Relaxed structures from a DFT study of the gas-phase reaction MoCl5 + SiF(OH)(OSiH3)2 → Mo(OSiF(OSiH3)2)Cl4 + HCl; second reactant: a molecular model of a silanol beside a fluoride, surface modeled: silica

They can include metastable forms and fragments. Learned potentials proposed many of the starting structures.

A free molecule (4 Cl, 1 F, 6 H, 1 Mo, 3 O and 3 Si atoms, doublet), relaxed in ωB97X-D3(BJ):
18
pbc="F F F"
Mo 0.681 -1.957 1.136
Cl 1.91 -1.562 2.966
Cl -1.187 -3.19 1.124
Cl -0.663 -0.175 1.801
Cl 1.867 -3.876 0.835
O 1.161 -1.155 -0.369
Si 0.502 0.008 -1.393
F 1.264 -0.219 -2.753
O 0.833 1.446 -0.8
Si 1.417 2.28 0.508
H 2.186 1.352 1.369
H 0.285 2.882 1.243
H 2.307 3.339 -0.022
O -1.045 -0.308 -1.581
Si -2.558 0.181 -1.102
H -2.451 1.469 -0.38
H -3.149 -0.869 -0.247
H -3.361 0.355 -2.335

The reactants' complex (5 Cl, 1 F, 7 H, 1 Mo, 3 O and 3 Si atoms, doublet), relaxed in ωB97X-D3(BJ):
20
pbc="F F F"
Mo 0.818 -1.778 -1.584
Cl 0.388 0.506 -1.74
Cl -1.385 -2.162 -1.847
Cl 1.456 -1.928 -3.697
Cl 1.161 -4.01 -1.154
Cl 2.806 -1.29 -0.645
O 0.178 -1.652 0.551
H 0.23 -2.509 0.995
Si -0.337 -0.334 1.445
F -0.61 -0.983 2.866
O -1.703 0.22 0.854
Si -2.564 1.212 -0.149
H -2.812 0.528 -1.435
H -3.849 1.488 0.536
H -1.823 2.477 -0.357
O 0.841 0.725 1.573
Si 1.629 2.077 1.044
H 0.67 2.982 0.371
H 2.722 1.691 0.127
H 2.184 2.74 2.248
